Relaxed point defects in CdGa4As4Se (R3m)

Each is one defect in a periodic cell, named by the atoms that it adds and removes. Nearby atoms may have rearranged, and its site needn't be the most stable one. Unless it was free, the lattice is the bulk crystal's, which may come from another functional.

Se in place of one Ga atom (As28Cd7Ga27Se8, charge +1), relaxed in r2SCAN+rVV10:
70
Lattice="-8.0503 -6.9718 0 2.0126 -10.4577 0 0 -2.3239 16.7557" pbc="T T T"
As -3.86 -13.872 2.487
As 1.982 -10.645 2.477
As -6.035 -10.462 2.537
As -2.032 -10.441 2.534
As -0.167 -6.894 2.505
As -1.982 -3.437 2.534
As -4.059 -6.959 2.558
Se -6.009 -15.108 3.329
Ga -4.019 -11.575 3.373
Ga -0.063 -11.607 3.398
Ga -6.019 -8.159 3.374
Ga -2.079 -8.159 3.374
Ga -3.951 -4.659 3.368
Ga 0.005 -4.594 3.368
As -4.026 -11.612 5.817
As -0.012 -11.618 5.831
As -6.048 -8.141 5.815
As -2.029 -8.129 5.818
As -4.014 -4.636 5.815
As -0.013 -4.636 5.813
As -6.034 -15.11 5.961
Ga -3.966 -16.296 6.621
Ga -2.014 -12.785 6.628
Ga -6.037 -12.737 6.621
Ga -4.024 -9.298 6.623
Ga -0.037 -9.318 6.634
Ga -2.002 -5.814 6.62
Ga 0.003 -2.324 6.624
As -4.022 -16.267 9.071
As -6.042 -12.779 9.07
As -2.018 -12.781 9.074
As -4.029 -9.293 9.07
As -0.003 -9.293 9.08
As -2.014 -5.808 9.068
As -0.002 -2.323 9.071
Ga -6.027 -17.436 9.86
Ga -4.018 -13.948 9.86
Ga -6.027 -10.461 9.862
Ga -2.01 -10.462 9.865
Ga -4.012 -6.976 9.864
Ga 0.006 -6.973 9.861
Ga -2.005 -3.49 9.857
As -6.035 -17.433 12.316
As -4.026 -13.942 12.315
As -6.036 -10.464 12.314
As -2.009 -10.462 12.315
As -4.021 -6.973 12.316
As 0.003 -6.978 12.314
As -2.011 -3.488 12.31
Ga -6.024 -15.114 13.081
Ga -2.001 -15.112 13.077
Ga -4.012 -11.625 13.083
Ga 0.013 -11.631 13.077
Ga -6.023 -8.145 13.074
Ga -2.002 -8.144 13.082
Ga 0.01 -4.66 13.073
Se -6.042 -15.089 15.504
Se -2.003 -15.098 15.494
Se -4.027 -11.613 15.502
Se -0.018 -11.61 15.499
Se -6.018 -8.144 15.496
Se -2.03 -8.12 15.5
Se -0.003 -4.651 15.488
Cd -4.025 -16.273 16.663
Cd -6.039 -12.763 16.715
Cd -2.023 -12.786 16.714
Cd -4.012 -9.306 16.739
Cd -0.01 -9.283 16.686
Cd -2.009 -5.803 16.716
Cd -0.003 -2.311 16.654

Se in place of one Ga atom (As28Cd7Ga27Se8, charge +2, atomic moments summing to 0.5 μB), relaxed in r2SCAN+rVV10:
70
Lattice="-8.0503 -6.9718 0 2.0126 -10.4577 0 0 -2.3239 16.7557" pbc="T T T"
As -6.047 -17.57 2.502
As -3.91 -13.88 2.497
As -2.037 -10.47 2.522
As -6.061 -10.436 2.519
As -4.016 -6.957 2.532
As -0.148 -6.902 2.509
As -2.008 -3.448 2.518
Se -6.017 -15.107 3.34
Ga -4.05 -11.555 3.39
Ga -0.066 -11.622 3.412
Ga -2.065 -8.191 3.398
Ga -5.966 -8.147 3.398
Ga -3.954 -4.678 3.389
Ga 0.002 -4.586 3.388
As -4.023 -11.605 5.821
As -0.012 -11.624 5.837
As -6.042 -8.14 5.828
As -2.034 -8.125 5.83
As -4.012 -4.633 5.823
As -0.021 -4.628 5.822
As -6.038 -15.102 5.942
Ga -3.954 -16.299 6.626
Ga -2.016 -12.784 6.639
Ga -6.037 -12.711 6.62
Ga -4.022 -9.297 6.643
Ga -0.054 -9.325 6.632
Ga -2.002 -5.812 6.636
Ga 0.003 -2.317 6.639
As -4.031 -16.263 9.072
As -6.044 -12.79 9.066
As -2.017 -12.78 9.077
As -4.028 -9.294 9.079
As 0.007 -9.289 9.075
As -2.016 -5.809 9.075
As -0.003 -2.326 9.077
Ga -6.027 -17.44 9.863
Ga -4.017 -13.946 9.862
Ga -6.028 -10.466 9.856
Ga -2.004 -10.461 9.86
Ga -4.016 -6.977 9.864
Ga 0.003 -6.973 9.865
Ga -2.007 -3.492 9.862
As -6.035 -17.431 12.316
As -4.026 -13.942 12.313
As -6.038 -10.467 12.307
As -2.003 -10.457 12.31
As -4.021 -6.971 12.316
As 0.003 -6.971 12.317
As -2.016 -3.489 12.315
Ga -6.025 -15.112 13.07
Ga -2.006 -15.113 13.078
Ga -4.009 -11.623 13.064
Ga 0.014 -11.631 13.068
Ga -6.022 -8.147 13.056
Ga -1.998 -8.144 13.078
Ga 0.008 -4.652 13.075
Se -6.042 -15.082 15.497
Se -2.019 -15.107 15.503
Se -4.021 -11.612 15.486
Se -0.019 -11.623 15.497
Se -6.014 -8.154 15.485
Se -2.012 -8.125 15.503
Se -0.003 -4.643 15.499
Cd -6.036 -19.731 16.647
Cd -4.045 -16.29 16.641
Cd -6.028 -12.758 16.692
Cd -2.029 -12.787 16.696
Cd -4.004 -9.308 16.708
Cd 0.011 -9.3 16.663
Cd -2.013 -5.805 16.693

Cd in place of one Se atom (As28Cd8Ga28Se6, charge +2), relaxed in r2SCAN+rVV10:
70
Lattice="-8.0503 -6.9718 0 2.0126 -10.4577 0 0 -2.3239 16.7557" pbc="T T T"
Cd -2.009 -10.184 0.004
Cd -3.598 -13.811 0.179
Cd -0.392 -6.873 0.223
As -6.051 -10.54 2.442
As -6.059 -17.48 2.543
As -2.023 -3.523 2.546
As -2.02 -10.473 2.56
As -4.053 -7.002 2.554
As -4.028 -13.96 2.66
As -0.023 -7 2.699
Ga -0.01 -11.666 3.348
Ga -6.048 -8.207 3.294
Ga -6.032 -15.184 3.353
Ga -4.041 -11.612 3.367
Ga -2.056 -8.185 3.397
Ga -3.995 -4.699 3.371
Ga 0.01 -4.646 3.377
As -6.044 -15.122 5.806
As -4.032 -11.617 5.817
As -0.008 -11.626 5.803
As -6.051 -8.17 5.768
As -2.038 -8.137 5.837
As -4.029 -4.656 5.817
As -0.007 -4.648 5.818
Ga -4.021 -16.305 6.565
Ga -6.033 -12.795 6.587
Ga -2.005 -12.791 6.591
Ga -4.038 -9.306 6.61
Ga -0.004 -9.311 6.589
Ga -2.006 -5.818 6.601
Ga -0.001 -2.33 6.595
As -4.011 -16.263 9.031
As -6.039 -12.773 9.052
As -1.993 -12.779 9.052
As -4.027 -9.29 9.069
As -0.015 -9.294 9.054
As -2.021 -5.793 9.062
As 0.01 -2.322 9.061
Ga -6.025 -17.415 9.771
Ga -4.008 -13.941 9.797
Ga -2.011 -10.468 9.843
Ga -4.015 -6.971 9.84
Ga 0.007 -6.974 9.807
Ga -6.021 -10.459 9.853
Ga -1.986 -3.482 9.857
As -6.026 -17.436 12.274
As -3.976 -13.909 12.278
As -6.036 -10.456 12.321
As -2.023 -10.463 12.317
As -4.008 -6.96 12.309
As -0.037 -6.94 12.297
As -1.991 -3.47 12.332
Ga -6.019 -15.046 12.81
Ga -1.978 -15.107 13.073
Ga -4.021 -11.615 13.12
Ga 0.002 -11.606 13.07
Ga -2.005 -8.16 13.074
Ga -5.999 -8.136 13.061
Ga 0.022 -4.64 13.128
Cd -6.029 -16.156 15.312
Se -1.897 -14.864 15.494
Se -4.202 -11.736 15.54
Se 0.141 -11.437 15.521
Se -2.185 -8.125 15.502
Se -6.147 -7.941 15.508
Se 0.17 -4.812 15.538
Cd -6.016 -13.48 16.594
Cd -4.207 -9.382 16.742
Cd -1.977 -5.762 16.725
Cd 0.029 -2.474 16.737

Cd in place of one Se atom (As28Cd8Ga28Se6, charge -2), relaxed in r2SCAN+rVV10:
70
Lattice="-8.0503 -6.9718 0 2.0126 -10.4577 0 0 -2.3239 16.7557" pbc="T T T"
Cd -6.129 -11.279 0.082
Cd -3.839 -13.281 0.157
Cd -0.186 -6.159 0.184
As -6.03 -17.442 2.481
As -2.015 -10.475 2.531
As -4.032 -7.003 2.507
As -1.978 -3.531 2.531
As -6.021 -10.498 2.589
As -0.047 -7.039 2.631
As -3.949 -13.972 2.661
Ga -6.013 -15.13 3.312
Ga 0.026 -11.648 3.291
Ga -6.027 -8.165 3.315
Ga -4.01 -11.65 3.411
Ga -2.037 -8.183 3.388
Ga -3.964 -4.699 3.364
Ga 0.04 -4.711 3.386
As -6.041 -15.116 5.784
As 0.019 -11.621 5.765
As -6.044 -8.141 5.785
As -2.053 -8.148 5.846
As -3.992 -4.672 5.821
As -0.009 -4.68 5.825
As -4.004 -11.62 5.862
Ga -4.012 -16.276 6.579
Ga -6.023 -12.799 6.61
Ga -1.964 -12.799 6.592
Ga -0.005 -9.307 6.589
Ga 0.012 -2.361 6.56
Ga -4.041 -9.307 6.654
Ga -2 -5.832 6.651
As -4.035 -16.261 9.02
As -1.985 -12.785 9.041
As -0.012 -9.303 9.046
As 0.006 -2.368 8.996
As -6.042 -12.797 9.071
As -4.047 -9.291 9.101
As -2.026 -5.815 9.088
Ga -6.029 -17.491 9.748
Ga -3.992 -13.944 9.838
Ga -6.039 -10.478 9.881
Ga -2.012 -10.472 9.866
Ga -4.046 -6.956 9.872
Ga -0.009 -6.985 9.879
Ga -1.985 -3.486 9.87
As -6.035 -17.435 12.144
As -4.047 -13.95 12.267
As -2.038 -10.46 12.326
As -6.046 -10.447 12.337
As -0.015 -6.964 12.31
As -4.051 -6.932 12.316
As -1.997 -3.443 12.331
Ga -6.04 -15.148 13.069
Ga -2.006 -15.058 13.093
Ga -4.04 -11.657 13.128
Ga 0.046 -11.555 13.084
Ga -6.065 -8.107 13.103
Ga -2.034 -8.127 13.081
Ga 0.005 -4.649 13.144
Cd -6.009 -15.931 15.406
Se -1.711 -14.841 15.497
Se -4.252 -11.897 15.548
Se 0.115 -11.163 15.518
Se -2.379 -8.208 15.465
Se -6.088 -7.81 15.524
Se 0.2 -4.665 15.546
Cd 1.989 -12.729 16.605
Cd -1.93 -12.442 16.689
Cd -4.371 -9.515 16.662
Cd -1.88 -5.869 16.669

Cd in place of one Se atom (As28Cd8Ga28Se6, charge +1, atomic moments summing to 0.5 μB), relaxed in r2SCAN+rVV10:
70
Lattice="-8.0503 -6.9718 0 2.0126 -10.4577 0 0 -2.3239 16.7557" pbc="T T T"
Cd -3.629 -13.775 0.205
Cd -0.271 -6.762 0.232
As -6.058 -17.466 2.523
As -6.054 -10.511 2.484
As -2.024 -10.466 2.538
As -4.057 -6.993 2.533
As -2.018 -3.518 2.534
As -4.02 -13.953 2.689
As -0.037 -6.996 2.721
Ga -0.009 -11.655 3.328
Ga -6.048 -8.187 3.305
Ga -6.037 -15.174 3.356
Ga -4.041 -11.599 3.379
Ga -2.066 -8.182 3.391
Ga -3.988 -4.694 3.373
Ga 0.012 -4.643 3.389
As -6.042 -15.124 5.811
As -4.026 -11.614 5.829
As -0.002 -11.623 5.785
As -6.052 -8.162 5.774
As -2.05 -8.14 5.835
As -4.02 -4.657 5.818
As -0.012 -4.655 5.823
Ga -4.011 -16.299 6.573
Ga -6.031 -12.795 6.59
Ga -1.993 -12.788 6.59
Ga -4.043 -9.305 6.631
Ga -0.011 -9.309 6.587
Ga -2.009 -5.823 6.613
Ga 0 -2.343 6.585
As -4.012 -16.273 9.027
As -1.992 -12.787 9.047
As -0.017 -9.302 9.044
As 0.008 -2.351 9.032
As -6.038 -12.784 9.052
As -4.031 -9.298 9.083
As -2.021 -5.81 9.068
Ga -6.027 -17.454 9.732
Ga -4.005 -13.949 9.8
Ga 0.007 -6.983 9.826
Ga -6.026 -10.472 9.858
Ga -2.008 -10.478 9.853
Ga -4.018 -6.977 9.856
Ga -1.987 -3.493 9.855
As -6.033 -17.448 12.172
As -4.005 -13.929 12.259
As -6.04 -10.466 12.327
As -2.023 -10.472 12.325
As -4.01 -6.964 12.322
As 0.001 -6.976 12.294
As -1.988 -3.487 12.331
Ga -5.999 -15.117 12.952
Ga 0.032 -11.607 13.032
Ga -6.037 -8.126 13.022
Ga -2 -15.095 13.059
Ga -4.023 -11.64 13.118
Ga -1.988 -8.155 13.072
Ga 0.021 -4.676 13.121
Cd -6.009 -16.082 15.359
Se -1.911 -14.86 15.494
Se -4.237 -11.762 15.547
Se 0.144 -11.384 15.493
Se -2.171 -8.148 15.511
Se -6.16 -7.903 15.483
Se 0.181 -4.808 15.543
Cd -6.053 -13.533 16.672
Cd -1.996 -12.477 16.726
Cd -4.228 -9.384 16.707
Cd -1.982 -5.768 16.702
Cd 0.012 -2.446 16.701

Cd in place of one Se atom (As28Cd8Ga28Se6, charge -1, atomic moments summing to 0.5 μB), relaxed in r2SCAN+rVV10:
70
Lattice="-8.0503 -6.9718 0 2.0126 -10.4577 0 0 -2.3239 16.7557" pbc="T T T"
Cd -6.119 -11.244 0.026
Cd -3.811 -13.433 0.168
Cd -0.145 -6.295 0.252
As -6.045 -17.435 2.489
As -2.024 -10.464 2.528
As -4.048 -6.99 2.517
As -1.99 -3.516 2.528
As -6.042 -10.478 2.555
As -3.984 -13.95 2.674
As -0.063 -7.008 2.702
Ga -6.032 -15.134 3.325
Ga 0.013 -11.638 3.3
Ga -6.044 -8.155 3.32
Ga -4.032 -11.612 3.399
Ga -2.065 -8.181 3.395
Ga -3.973 -4.686 3.357
Ga 0.031 -4.669 3.409
As -6.041 -15.117 5.794
As 0.012 -11.614 5.766
As -6.051 -8.139 5.787
As -2.057 -8.143 5.847
As -4.004 -4.656 5.812
As -0.013 -4.665 5.838
As -4.014 -11.61 5.85
Ga -4.008 -16.275 6.582
Ga -6.026 -12.796 6.602
Ga -1.973 -12.785 6.587
Ga -0.009 -9.303 6.589
Ga -2.011 -5.824 6.638
Ga 0.006 -2.35 6.571
Ga -4.047 -9.302 6.652
As -4.022 -16.27 9.026
As -1.98 -12.784 9.038
As -0.011 -9.306 9.045
As 0.011 -2.37 9.004
As -6.038 -12.796 9.063
As -4.04 -9.298 9.1
As -2.023 -5.815 9.083
Ga -6.026 -17.491 9.735
Ga -3.988 -13.945 9.814
Ga -6.031 -10.481 9.877
Ga -2.007 -10.476 9.867
Ga -4.031 -6.969 9.872
Ga -0.001 -6.986 9.866
Ga -1.982 -3.49 9.867
As -6.028 -17.44 12.13
As -4.023 -13.94 12.247
As -6.044 -10.454 12.342
As -2.026 -10.468 12.336
As 0.009 -6.978 12.306
As -4.029 -6.943 12.327
As -1.985 -3.46 12.336
Ga -5.994 -15.153 13.036
Ga -2.001 -15.065 13.079
Ga -4.033 -11.656 13.125
Ga 0.059 -11.571 13.07
Ga -6.06 -8.107 13.072
Ga -2.004 -8.134 13.082
Ga 0.015 -4.673 13.138
Cd -6.039 -15.963 15.368
Se -1.811 -14.816 15.501
Se 0.141 -11.212 15.512
Se -2.266 -8.187 15.501
Se -6.11 -7.825 15.512
Se -4.257 -11.832 15.556
Se 0.179 -4.723 15.556
Cd -0.009 -2.324 16.63
Cd -1.946 -12.408 16.699
Cd -4.312 -9.438 16.678
Cd -1.959 -5.814 16.672

Cd in place of one As atom (As27Cd8Ga28Se7, charge +1), relaxed in r2SCAN+rVV10:
70
Lattice="-8.0503 -6.9718 0 2.0126 -10.4577 0 0 -2.3239 16.7557" pbc="T T T"
Cd -2 -3.496 -0.001
As -6.081 -10.539 2.478
As -2.208 -10.449 2.539
As -3.908 -6.857 2.476
As -0.113 -6.875 2.529
As -4.135 -14.057 2.553
As -2.056 -3.3 2.571
Cd -6.109 -17.389 2.657
Ga -5.848 -8.184 3.048
Ga -4.151 -11.72 3.375
Ga -2.045 -8.124 3.374
Ga -4.045 -4.571 3.374
Ga -0.096 -4.535 3.36
Ga -6.248 -14.878 3.514
Ga -0.282 -11.474 3.508
As -6.133 -8.077 5.607
As -4.098 -11.613 5.814
As -2.07 -8.092 5.815
As -4.078 -4.604 5.819
As -0.056 -4.608 5.803
As -6.115 -15.054 5.906
As -0.098 -11.58 5.906
Ga -4.098 -9.263 6.534
Ga -4.062 -16.268 6.571
Ga -2.053 -5.77 6.605
Ga -0.031 -2.284 6.565
Ga -2.092 -12.767 6.668
Ga -6.1 -12.72 6.662
Ga -0.077 -9.263 6.674
As -4.048 -16.273 9.035
As -4.056 -9.28 9.018
As -0.007 -2.307 9.031
As -6.061 -12.76 9.098
As -2.045 -12.78 9.106
As -0.029 -9.288 9.107
As -2.02 -5.792 9.054
Ga -4.022 -6.965 9.821
Ga -6.043 -17.438 9.855
Ga -4.042 -13.962 9.86
Ga -2.03 -10.457 9.874
Ga -6.04 -10.439 9.86
Ga -0.007 -6.967 9.862
Ga -2.005 -3.477 9.85
As -6.022 -17.458 12.312
As -4.009 -13.964 12.314
As -6.008 -10.465 12.312
As -3.984 -6.978 12.275
As 0.026 -6.986 12.303
As -1.986 -3.497 12.318
As -1.975 -10.478 12.353
Ga -5.984 -8.143 13.033
Ga -6.003 -15.14 13.059
Ga -1.978 -15.132 13.077
Ga -3.986 -11.644 13.087
Ga -1.97 -8.149 13.08
Ga 0.043 -4.673 13.058
Ga 0.063 -11.664 13.163
Se -5.834 -8.106 15.445
Se -5.997 -15.208 15.469
Se -1.983 -15.135 15.503
Se -3.944 -11.678 15.51
Se -1.863 -8.129 15.496
Se 0.054 -4.779 15.476
Se 0.259 -11.79 15.625
Cd -3.992 -16.289 16.737
Cd -5.953 -12.909 16.663
Cd -1.888 -12.817 16.723
Cd -7.566 -9.527 16.711
Cd 0.075 -9.425 16.716
Cd -3.845 -9.335 16.659

Cd in place of one As atom (As27Cd8Ga28Se7, charge +3), relaxed in r2SCAN+rVV10:
70
Lattice="-8.0503 -6.9718 0 2.0126 -10.4577 0 0 -2.3239 16.7557" pbc="T T T"
As -3.992 -13.97 2.493
As -6.085 -10.514 2.514
As -2.068 -10.466 2.538
As -3.963 -6.922 2.516
As -0.017 -6.949 2.529
As -2.008 -3.525 2.513
Cd -6.056 -17.399 2.553
Ga -4.08 -11.656 3.389
Ga -1.987 -8.145 3.407
Ga -4.02 -4.645 3.417
Ga -0.025 -4.626 3.433
Ga -6.027 -14.697 3.502
Ga -0.344 -11.826 3.501
Ga -5.67 -8.336 3.488
As -4.046 -11.623 5.823
As -6.069 -8.119 5.845
As -2.034 -8.12 5.834
As -0.015 -4.663 5.847
As -4.02 -4.632 5.838
As -6.044 -15.108 5.862
As 0.007 -11.603 5.858
Ga -3.996 -16.249 6.637
Ga -2.034 -12.784 6.647
Ga -4.01 -9.314 6.638
Ga -0.028 -9.274 6.644
Ga -0.002 -2.36 6.64
Ga -6.039 -12.762 6.665
Ga -2.018 -5.814 6.653
As -4.031 -16.265 9.072
As -6.043 -12.782 9.094
As -2.011 -12.774 9.08
As -4.04 -9.289 9.077
As -0.002 -9.294 9.077
As -2.019 -5.805 9.085
As -0.001 -2.317 9.075
Ga -4.017 -13.948 9.849
Ga -2.007 -10.456 9.847
Ga -6.03 -17.435 9.861
Ga -6.036 -10.462 9.863
Ga -4.022 -6.97 9.855
Ga -0.001 -6.976 9.854
Ga -1.998 -3.487 9.859
As -6.031 -17.433 12.317
As -4.019 -13.938 12.295
As -6.038 -10.459 12.318
As -2.015 -10.45 12.298
As -4.008 -6.968 12.302
As 0.002 -6.981 12.299
As -2.007 -3.479 12.315
Ga -6.019 -15.108 13.035
Ga -2 -15.108 13.04
Ga -4.01 -11.626 13.048
Ga -6.007 -8.136 13.046
Ga 0.01 -4.668 13.043
Ga 0.007 -11.618 13.055
Ga -1.995 -8.143 13.065
Se -6.033 -15.085 15.461
Se -2.013 -15.112 15.467
Se -3.996 -11.641 15.478
Se -0.091 -11.546 15.512
Se -5.911 -8.083 15.494
Se -2 -8.143 15.488
Se -0.005 -4.768 15.494
Cd 0.015 -2.325 16.163
Cd -4.049 -16.214 16.67
Cd -5.972 -12.784 16.693
Cd -2.024 -12.847 16.714
Cd -3.954 -9.362 16.694
Cd 0.04 -9.218 16.708
Cd -2.078 -5.842 16.689

Cd in place of one As atom (As27Cd8Ga28Se7, charge -1), relaxed in r2SCAN+rVV10:
70
Lattice="-8.0503 -6.9718 0 2.0126 -10.4577 0 0 -2.3239 16.7557" pbc="T T T"
Cd -4.044 -13.828 0.009
Cd -6.016 -10.462 0.022
Cd -1.957 -10.446 0.035
Cd -4.03 -6.971 0.012
Cd -2.02 -3.511 0.027
As -6.061 -17.507 2.514
As -4.065 -13.957 2.569
As -6.053 -10.499 2.596
As -2.026 -10.493 2.605
As -4.051 -7.003 2.583
As -0.035 -7.008 2.56
As -2.054 -3.527 2.586
Ga -6.057 -15.196 3.277
Ga -4.031 -11.662 3.42
Ga -0.001 -11.669 3.381
Ga -6.051 -8.177 3.373
Ga -2.031 -8.175 3.389
Ga -4.065 -4.683 3.364
Ga -0.024 -4.691 3.37
As -6.071 -15.25 5.701
As -0.001 -11.674 5.837
As -6.056 -8.175 5.833
As -2.055 -8.177 5.85
As -4.079 -4.669 5.812
As -0.022 -4.699 5.817
As -4.088 -11.697 5.871
Ga -4.048 -16.311 6.634
Ga -6.108 -13.013 6.574
Ga -2.016 -12.814 6.63
Ga -0.015 -9.35 6.619
Ga -2.054 -5.827 6.6
Ga -4.06 -9.37 6.658
Ga 0.018 -2.386 6.665
As -4.045 -16.197 9.093
Cd -5.976 -12.747 9.067
As -1.857 -12.743 9.079
As -4.07 -9.331 9.124
As -0.008 -9.198 9.072
As -2.173 -5.755 9.053
As 0.095 -2.277 9.132
Ga -0.145 -6.819 9.744
Ga -3.861 -13.822 9.842
Ga -1.993 -10.418 9.849
Ga -6.05 -17.352 9.862
Ga -4.113 -6.991 9.873
Ga -1.909 -3.449 9.868
Ga -6.038 -10.463 10.119
As 0.014 -6.914 12.246
As -6.015 -17.386 12.33
As -3.956 -13.9 12.319
As -1.987 -10.424 12.319
As -4.009 -6.933 12.339
As -1.974 -3.455 12.334
As -6.006 -10.36 12.524
Ga -6.003 -15.045 13.033
Ga -1.965 -15.071 13.12
Ga -3.972 -11.599 13.145
Ga 0.037 -11.59 13.093
Ga -1.968 -8.1 13.082
Ga 0.036 -4.634 13.126
Ga -6.005 -8.04 13.206
Se -6.062 -15.069 15.47
Se -1.978 -15.085 15.545
Se 0.017 -11.591 15.516
Se -2.033 -8.13 15.507
Se -0.006 -4.693 15.542
Se -3.989 -11.624 15.571
Se -6.036 -8.048 15.617
Cd -0.01 -9.264 16.74
Cd 0 -2.36 16.702

Cd in place of one As atom (As27Cd8Ga28Se7, charge -3), relaxed in r2SCAN+rVV10:
70
Lattice="-8.0503 -6.9718 0 2.0126 -10.4577 0 0 -2.3239 16.7557" pbc="T T T"
Cd -4.011 -13.878 0.041
Cd -6.043 -10.46 0.009
Cd -4.093 -7.008 0.047
Cd 0.005 -6.967 0.013
Cd -1.977 -3.522 0.005
As -6.048 -17.462 2.542
As -1.993 -10.431 2.54
As -4.057 -13.93 2.603
As -6.044 -10.462 2.581
As -4.047 -6.981 2.611
As -0.008 -6.962 2.582
As -2.048 -3.486 2.566
Ga -6.05 -15.156 3.376
Ga -3.985 -11.596 3.378
Ga -0.001 -11.627 3.381
Ga -6.045 -8.154 3.403
Ga -2.002 -8.132 3.393
Ga -4.046 -4.651 3.388
Ga -0.024 -4.635 3.384
As -6.056 -15.106 5.798
As -4.03 -11.611 5.797
As -0.012 -11.616 5.834
As -6.045 -8.138 5.847
As -2.022 -8.107 5.838
As -4.051 -4.646 5.835
As -0.007 -4.641 5.803
Ga -2.026 -12.778 6.647
Ga 0.002 -9.292 6.646
Ga -4.05 -16.269 6.655
Ga -6.031 -12.788 6.692
Ga -4.007 -9.309 6.656
Ga -2.005 -5.78 6.657
Ga -0.001 -2.336 6.656
As -4.018 -16.314 9.103
As -1.988 -12.883 9.096
As -0.109 -9.313 9.094
As -3.971 -9.244 9.106
As -2.043 -5.778 9.106
As 0.045 -2.236 9.107
Cd -6.038 -12.762 9.158
Ga -6.091 -17.367 9.809
Ga -2.037 -10.566 9.82
Ga -5.981 -10.421 9.832
Ga -0.012 -6.988 9.824
Ga -1.925 -3.46 9.817
Ga -4.032 -13.99 9.863
Ga -4.003 -6.958 9.863
As -6.037 -17.409 12.3
As -2.028 -10.467 12.308
As -6.026 -10.391 12.331
As -4.024 -6.968 12.35
As -0.057 -7.007 12.327
As -1.996 -3.49 12.305
As -3.973 -13.98 12.357
Ga 0.016 -11.621 13.049
Ga 0.045 -4.669 13.031
Ga -6.037 -15.087 13.074
Ga -1.975 -15.113 13.15
Ga -4.034 -11.642 13.068
Ga -2.016 -8.157 13.148
Ga -6.037 -8.12 13.151
Se -6.042 -15.102 15.525
Se -4.035 -11.625 15.521
Se 0.034 -11.592 15.488
Se 0.005 -4.674 15.485
Se -1.964 -15.089 15.588
Se -2.069 -8.188 15.592
Se -6.053 -8.072 15.593
Cd -1.975 -12.725 16.728
Cd -0.007 -2.369 16.725

Cd in place of one As atom (As27Cd8Ga28Se7, charge +2, atomic moments summing to 0.5 μB), relaxed in r2SCAN+rVV10:
70
Lattice="-8.0503 -6.9718 0 2.0126 -10.4577 0 0 -2.3239 16.7557" pbc="T T T"
As -4.018 -14.003 2.523
As -6.067 -10.514 2.535
As -2.135 -10.465 2.543
As -3.916 -6.927 2.531
As -0.048 -6.921 2.545
As -2.017 -3.448 2.546
Cd -6.029 -17.433 2.61
Ga -5.808 -8.216 3.332
Ga -4.103 -11.679 3.395
Ga -0.268 -11.661 3.433
Ga -1.996 -8.155 3.4
Ga -4.007 -4.642 3.395
Ga -0.035 -4.589 3.412
Ga -6.087 -14.776 3.471
As -4.044 -11.632 5.828
As -0.007 -11.61 5.837
As -6.043 -8.125 5.775
As -2.02 -8.132 5.834
As -4.02 -4.637 5.827
As -0.014 -4.649 5.838
As -6.051 -15.111 5.855
Ga -4.002 -16.274 6.605
Ga -2.025 -12.79 6.637
Ga -4.022 -9.306 6.61
Ga -0.018 -9.299 6.648
Ga -2.012 -5.817 6.634
Ga 0.016 -2.327 6.601
Ga -6.044 -12.765 6.653
As -4.031 -16.272 9.053
As -6.044 -12.784 9.09
As -2.012 -12.782 9.078
As -4.032 -9.296 9.062
As 0 -9.299 9.086
As -2.016 -5.807 9.076
As 0.004 -2.319 9.052
Ga -4.017 -13.957 9.847
Ga -4.021 -6.976 9.844
Ga -6.026 -17.443 9.859
Ga -6.032 -10.46 9.858
Ga -2.005 -10.464 9.855
Ga 0.001 -6.978 9.856
Ga -1.992 -3.487 9.855
As -6.028 -17.44 12.32
As -4.018 -13.943 12.298
As -6.038 -10.46 12.316
As -2.012 -10.456 12.31
As -4.006 -6.969 12.297
As 0.008 -6.981 12.304
As -2.005 -3.483 12.319
Ga -6.014 -15.115 13.049
Ga -1.999 -15.112 13.058
Ga -4.012 -11.628 13.06
Ga 0.011 -11.624 13.077
Ga -6.003 -8.139 13.058
Ga -1.992 -8.143 13.07
Ga 0.013 -4.668 13.063
Se -6.029 -15.107 15.471
Se -2.005 -15.112 15.483
Se -4.013 -11.636 15.484
Se -0.068 -11.568 15.535
Se -5.901 -8.085 15.502
Se -1.993 -8.136 15.489
Se 0 -4.779 15.509
Cd -8.005 -9.316 16.221
Cd -4.036 -16.217 16.706
Cd -5.97 -12.813 16.726
Cd -2.038 -12.834 16.73
Cd -3.938 -9.356 16.725
Cd 0.032 -9.229 16.73
Cd -2.072 -5.847 16.735
